Relaxed crystal structures

Na2TiSe3 (C2/m), relaxed in r2SCAN+rVV10:
{"group": "C2/m", "cell": {"a": 6.714, "b": 11.666, "c": 7.132, "beta": 108.67}, "sites": [["Ti", "4g", 0, 0.1704, 0], ["Na", "2b", 0, 0.5, 0], ["Na", "2c", 0, 0, 0.5], ["Na", "4h", 0, 0.6533, 0.5], ["Se", "4i", 0.2042, 0, 0.213], ["Se", "8j", 0.2579, 0.3154, 0.2179]]}

Li2TiSe3 (C2/m), relaxed in r2SCAN+rVV10:
{"group": "C2/m", "cell": {"a": 6.461, "b": 11.2, "c": 6.608, "beta": 109.19}, "sites": [["Ti", "4g", 0, 0.168, 0], ["Li", "2b", 0, 0.5, 0], ["Li", "2c", 0, 0, 0.5], ["Li", "4h", 0, 0.6629, 0.5], ["Se", "4i", 0.2283, 0, 0.2363], ["Se", "8j", 0.2543, 0.3247, 0.2354]]}

Fe2Se3S (Pm), relaxed in r2SCAN+rVV10:
{"group": "Pm", "cell": {"a": 4.687, "b": 3.52, "c": 5.656, "beta": 91.01}, "sites": [["Fe", "1a", 0, 0, 0], ["Fe", "1b", 0.4847, 0.5, 0.4876], ["S", "1a", 0.2061, 0, 0.3619], ["Se", "1a", 0.7851, 0, 0.6188], ["Se", "1b", 0.2835, 0.5, 0.863], ["Se", "1b", 0.709, 0.5, 0.1247]]}

Tc2Se3S (P-1), relaxed in r2SCAN+rVV10:
{"group": "P-1", "cell": {"a": 6.531, "b": 6.687, "c": 6.759, "alpha": 72.72, "beta": 105.32, "gamma": 119.96}, "sites": [["Tc", "2i", 0.2025, 0.215, -0.003], ["Tc", "2i", 0.2539, 0.8142, 0.0072], ["Se", "2i", 0.1343, 0.8772, 0.2868], ["Se", "2i", 0.6197, 0.8359, 0.2635], ["Se", "2i", 0.1167, 0.3854, 0.2268], ["S", "2i", 0.616, 0.3644, 0.1751]]}

Fe2Se3S (Pmn21), relaxed in r2SCAN+rVV10:
{"group": "Pmn2_1", "cell": {"a": 3.52, "b": 9.372, "c": 5.654}, "sites": [["Fe", "2a", 0, 0.6257, 0.005], ["Fe", "2a", 0, 0.1318, -0.0133], ["S", "2a", 0, 0.7293, 0.3644], ["Se", "2a", 0, 0.5217, 0.628], ["Se", "2a", 0, 0.2317, 0.3656], ["Se", "2a", 0, 0.0166, 0.6191]]}

Fe2Se3S (Pc), relaxed in r2SCAN+rVV10:
{"group": "Pc", "cell": {"a": 7.037, "b": 4.686, "c": 6.662, "beta": 121.89}, "sites": [["Fe", "2a", 0.004, 0.76, 0.008], ["Fe", "2a", 0.4898, 0.7552, -0.001], ["S", "2a", 0.1827, 0.9646, 0.3729], ["Se", "2a", 0.3089, 0.5444, 0.6272], ["Se", "2a", 0.6812, 0.958, 0.3736], ["Se", "2a", 0.8134, 0.5334, 0.6358]]}

Na2NbSe3 (C2/m), relaxed in r2SCAN+rVV10:
{"group": "C2/m", "cell": {"a": 6.76, "b": 11.45, "c": 7.251, "beta": 106.8}, "sites": [["Nb", "4g", 0, 0.1373, 0], ["Na", "2b", 0, 0.5, 0], ["Na", "2c", 0, 0, 0.5], ["Na", "4h", 0, 0.669, 0.5], ["Se", "4i", 0.2337, 0, 0.2424], ["Se", "8j", 0.2574, 0.319, 0.2085]]}

Fe2Se3S (P21), relaxed in r2SCAN+rVV10:
{"group": "P2_1", "cell": {"a": 5.66, "b": 5.662, "c": 5.665, "beta": 89.54}, "sites": [["Fe", "2a", -0.0091, 0, 0.7515], ["Fe", "2a", 0.5004, 0.009, 0.2396], ["S", "2a", 0.3809, 0.3845, 0.1307], ["Se", "2a", 0.6208, 0.624, 0.3675], ["Se", "2a", 0.1219, 0.625, 0.6281], ["Se", "2a", 0.8764, 0.3795, 0.8764]]}

Fe2Se3S (P21), relaxed in r2SCAN+rVV10:
{"group": "P2_1", "cell": {"a": 7.037, "b": 4.685, "c": 6.663, "beta": 121.89}, "sites": [["Fe", "2a", 0.0005, 0.755, 0.7606], ["Fe", "2a", 0.5057, 0.7498, 0.7516], ["S", "2a", 0.1842, 0.9704, 0.1188], ["Se", "2a", 0.3124, 0.5503, 0.3734], ["Se", "2a", 0.6849, 0.964, 0.1197], ["Se", "2a", 0.8151, 0.5395, 0.3818]]}
